Relaxed structures: F-43m ScPtSb(110) on C2/m HgCdO2(100)

3 cells of ScPtSb(110) on 4 of HgCdO2(100), with [001] along [001]; the film is strained by +3.0% and +2.0% in the plane and −1.7% along its normal. The learned potential PET-MAD placed the film on the substrate, for up to three pairs of terminations. DFT then relaxed up to 6 Å on each side of the interface, with the rest of the substrate held and the rest of the film rigid, and the same atoms of each slab alone.

The interface (32 Cd, 32 Hg, 64 O, 30 Pt, 30 Sb and 30 Sc atoms), relaxed in r2SCAN+rVV10:
218
Lattice="0 6.4658 0 -13.853 0 0 0 0 57.6" pbc="T T F"
O -12.12 3.6 7.063
O -8.657 3.6 7.063
O -5.194 3.6 7.063
O -1.731 3.6 7.063
Hg -12.12 5.488 7.587
Hg -8.657 5.488 7.587
Hg -5.194 5.488 7.587
Hg -1.73 5.488 7.587
Cd -10.39 2.368 7.695
Cd -6.927 2.368 7.695
Cd -3.464 2.368 7.695
Cd 0 2.368 7.695
O -12.122 0.922 8.138
O -8.659 0.922 8.138
O -5.196 0.922 8.138
O -1.732 0.922 8.138
O -10.389 2.713 9.94
O -6.926 2.713 9.94
O -3.463 2.713 9.94
O 0.001 2.713 9.94
Cd -12.122 1.331 10.474
Cd -8.659 1.331 10.474
Cd -5.196 1.331 10.474
Cd -1.732 1.331 10.474
Hg -10.39 4.574 10.552
Hg -6.926 4.574 10.552
Hg -3.463 4.574 10.552
Hg 0 4.574 10.552
O -10.391 6.443 11.145
O -6.928 6.443 11.145
O -3.465 6.443 11.145
O -0.002 6.443 11.145
O -12.121 1.889 12.715
O -8.658 1.889 12.715
O -5.195 1.889 12.715
O -1.732 1.889 12.715
Cd -10.39 0.526 13.4
Cd -6.927 0.526 13.4
Cd -3.463 0.526 13.4
Cd 0 0.526 13.4
Hg -12.121 3.759 13.4
Hg -8.658 3.759 13.4
Hg -5.195 3.759 13.4
Hg -1.732 3.759 13.4
O -12.121 5.628 14.086
O -8.658 5.628 14.086
O -5.195 5.628 14.086
O -1.732 5.628 14.086
O -10.39 1.137 15.629
O -6.927 1.137 15.629
O -3.463 1.137 15.629
O 0 1.137 15.629
Hg -10.39 3.007 16.314
Hg -6.927 3.007 16.314
Hg -3.463 3.007 16.314
Hg 0 3.007 16.314
Cd -12.121 6.24 16.314
Cd -8.658 6.24 16.314
Cd -5.195 6.24 16.314
Cd -1.732 6.24 16.314
O -10.39 4.877 17
O -6.927 4.877 17
O -3.463 4.877 17
O 0 4.877 17
O -12.121 0.385 18.542
O -8.658 0.385 18.542
O -5.195 0.385 18.542
O -1.732 0.385 18.542
Hg -12.121 2.255 19.228
Hg -8.658 2.255 19.228
Hg -5.195 2.255 19.228
Hg -1.732 2.255 19.228
Cd -10.39 5.488 19.228
Cd -6.927 5.488 19.228
Cd -3.463 5.488 19.228
Cd 0 5.488 19.228
O -12.121 4.125 19.913
O -8.658 4.125 19.913
O -5.195 4.125 19.913
O -1.732 4.125 19.913
O -10.39 6.099 21.456
O -6.927 6.099 21.456
O -3.463 6.099 21.456
O 0 6.099 21.456
Hg -10.39 1.503 22.142
Hg -6.927 1.503 22.142
Hg -3.463 1.503 22.142
Hg 0 1.503 22.142
Cd -12.121 4.736 22.142
Cd -8.658 4.736 22.142
Cd -5.195 4.736 22.142
Cd -1.732 4.736 22.142
O -10.39 3.373 22.828
O -6.927 3.373 22.828
O -3.463 3.373 22.828
O 0 3.373 22.828
O -1.733 5.247 24.354
O -12.15 5.344 24.368
O -5.17 5.347 24.37
O -8.661 5.4 24.395
Hg -1.735 0.622 25.045
Cd -13.843 3.889 25.01
Cd -3.478 3.892 25.011
Cd -10.409 3.998 25.01
Cd -6.912 4 25.01
Hg -12.106 0.706 25.128
Hg -5.215 0.709 25.132
Hg -8.661 0.784 25.116
O -1.736 2.481 25.722
O -12.072 2.565 25.839
O -5.25 2.57 25.842
O -8.661 2.671 25.77
O -3.371 4.499 27.175
O -0.092 4.493 27.173
O -10.517 4.72 27.198
O -6.812 4.723 27.199
Cd -8.664 3.548 27.837
Cd -1.736 3.123 27.87
Hg -3.355 6.369 27.916
Hg -0.113 6.365 27.906
Hg -10.442 0.095 28.028
Hg -6.902 0.097 28.03
Cd -12.112 3.329 27.978
Cd -5.211 3.34 27.977
O -13.809 1.815 28.703
O -3.528 1.819 28.708
O -10.168 1.958 28.88
O -7.189 1.956 28.887
Sc -8.682 1.72 30.285
Sb -13.226 4.707 30.542
Sb -4.146 4.71 30.543
Sc -13.326 1.432 30.602
Sc -4.041 1.435 30.6
Sb -8.683 4.877 30.582
Pt -11.025 6.337 30.826
Pt -6.343 6.339 30.83
Pt -1.758 6.253 30.754
Sb -10.963 1.617 32.783
Sb -6.406 1.618 32.785
Sb -1.759 1.567 32.768
Pt -13.318 3.122 32.821
Pt -4.051 3.123 32.82
Pt -8.685 3.17 32.792
Sc -11.005 4.735 32.798
Sc -6.365 4.736 32.799
Sc -1.758 4.713 32.77
Sc -13.298 1.513 34.977
Sc -8.685 1.534 34.964
Sc -4.073 1.513 34.976
Sb -13.304 4.811 34.981
Sb -8.685 4.819 34.981
Sb -4.066 4.811 34.981
Pt -10.992 6.405 34.992
Pt -6.379 6.405 34.992
Pt -1.759 6.392 34.978
Sb -10.995 1.582 37.171
Sb -6.377 1.582 37.171
Sb -1.759 1.582 37.171
Pt -13.302 3.164 37.171
Pt -8.685 3.164 37.171
Pt -4.067 3.164 37.171
Sc -10.994 4.768 37.171
Sc -6.376 4.768 37.171
Sc -1.759 4.768 37.171
Sc -13.303 1.536 39.373
Sc -8.685 1.536 39.373
Sc -4.067 1.536 39.373
Sb -13.303 4.815 39.373
Sb -8.686 4.815 39.373
Sb -4.068 4.815 39.373
Pt -10.993 6.397 39.373
Pt -6.376 6.397 39.373
Pt -1.758 6.397 39.373
Sb -10.995 1.582 41.575
Sb -6.377 1.582 41.575
Sb -1.759 1.582 41.575
Pt -13.302 3.164 41.575
Pt -8.685 3.164 41.575
Pt -4.067 3.164 41.575
Sc -10.994 4.768 41.575
Sc -6.376 4.768 41.575
Sc -1.759 4.768 41.575
Sc -13.303 1.536 43.777
Sc -8.685 1.536 43.777
Sc -4.067 1.536 43.777
Sb -13.303 4.815 43.777
Sb -8.686 4.815 43.777
Sb -4.068 4.815 43.777
Pt -10.993 6.397 43.777
Pt -6.376 6.397 43.777
Pt -1.758 6.397 43.777
Sb -10.995 1.582 45.979
Sb -6.377 1.582 45.979
Sb -1.759 1.582 45.979
Pt -13.302 3.164 45.979
Pt -8.685 3.164 45.979
Pt -4.067 3.164 45.979
Sc -10.994 4.768 45.979
Sc -6.376 4.768 45.979
Sc -1.759 4.768 45.979
Sc -13.301 1.503 48.191
Sc -8.684 1.503 48.191
Sc -4.066 1.503 48.191
Sb -13.302 4.827 48.169
Sb -8.685 4.827 48.169
Sb -4.067 4.827 48.169
Pt -10.997 6.377 48.177
Pt -6.38 6.377 48.177
Pt -1.762 6.377 48.177
Pt -13.3 3.085 50.183
Pt -8.682 3.085 50.183
Pt -4.065 3.085 50.183
Sc -10.99 4.647 50.245
Sc -6.372 4.647 50.245
Sc -1.754 4.647 50.245
Sb -10.991 1.51 50.54
Sb -6.373 1.51 50.54
Sb -1.756 1.51 50.54

The strained slab of F-43m ScPtSb(110) alone (30 Pt, 30 Sb and 30 Sc atoms), relaxed in r2SCAN+rVV10:
90
Lattice="0 6.4658 0 -13.853 0 0 0 0 33.6" pbc="T T F"
Sb -13.305 4.678 6.756
Sb -8.687 4.678 6.756
Sb -4.069 4.678 6.756
Sc -13.305 1.385 7.03
Sc -8.687 1.385 7.03
Sc -4.069 1.385 7.03
Pt -10.996 6.331 7.125
Pt -6.378 6.331 7.125
Pt -1.76 6.331 7.125
Sb -10.996 1.573 9.122
Sb -6.378 1.573 9.122
Sb -1.761 1.573 9.122
Pt -13.305 3.074 9.13
Pt -8.687 3.074 9.13
Pt -4.069 3.074 9.13
Sc -10.996 4.704 9.078
Sc -6.378 4.704 9.078
Sc -1.76 4.704 9.078
Sc -13.305 1.477 11.309
Sc -8.687 1.477 11.309
Sc -4.069 1.477 11.309
Sb -13.305 4.777 11.29
Sb -8.687 4.777 11.29
Sb -4.069 4.777 11.29
Pt -10.996 6.366 11.305
Pt -6.378 6.366 11.305
Pt -1.76 6.366 11.305
Sb -10.996 1.551 13.492
Sb -6.379 1.551 13.492
Sb -1.761 1.551 13.492
Pt -13.304 3.134 13.492
Pt -8.686 3.134 13.492
Pt -4.069 3.134 13.492
Sc -10.996 4.738 13.492
Sc -6.378 4.738 13.492
Sc -1.76 4.738 13.492
Sc -13.305 1.505 15.694
Sc -8.687 1.505 15.694
Sc -4.069 1.505 15.694
Sb -13.305 4.784 15.694
Sb -8.688 4.784 15.694
Sb -4.07 4.784 15.694
Pt -10.995 6.367 15.694
Pt -6.378 6.367 15.694
Pt -1.76 6.367 15.694
Sb -10.996 1.551 17.896
Sb -6.379 1.551 17.896
Sb -1.761 1.551 17.896
Pt -13.304 3.134 17.896
Pt -8.686 3.134 17.896
Pt -4.069 3.134 17.896
Sc -10.996 4.738 17.896
Sc -6.378 4.738 17.896
Sc -1.76 4.738 17.896
Sc -13.305 1.505 20.098
Sc -8.687 1.505 20.098
Sc -4.069 1.505 20.098
Sb -13.305 4.784 20.098
Sb -8.688 4.784 20.098
Sb -4.07 4.784 20.098
Pt -10.995 6.367 20.098
Pt -6.378 6.367 20.098
Pt -1.76 6.367 20.098
Sb -10.996 1.551 22.3
Sb -6.379 1.551 22.3
Sb -1.761 1.551 22.3
Pt -13.304 3.134 22.3
Pt -8.686 3.134 22.3
Pt -4.069 3.134 22.3
Sc -10.996 4.738 22.3
Sc -6.378 4.738 22.3
Sc -1.76 4.738 22.3
Sc -13.303 1.472 24.512
Sc -8.685 1.472 24.512
Sc -4.068 1.472 24.512
Sb -13.304 4.796 24.49
Sb -8.686 4.796 24.49
Sb -4.069 4.796 24.49
Pt -10.999 6.346 24.498
Pt -6.381 6.346 24.498
Pt -1.764 6.346 24.498
Pt -13.302 3.054 26.505
Pt -8.684 3.054 26.505
Pt -4.067 3.054 26.505
Sc -10.991 4.616 26.566
Sc -6.374 4.616 26.566
Sc -1.756 4.616 26.566
Sb -10.993 1.479 26.861
Sb -6.375 1.479 26.861
Sb -1.758 1.479 26.861
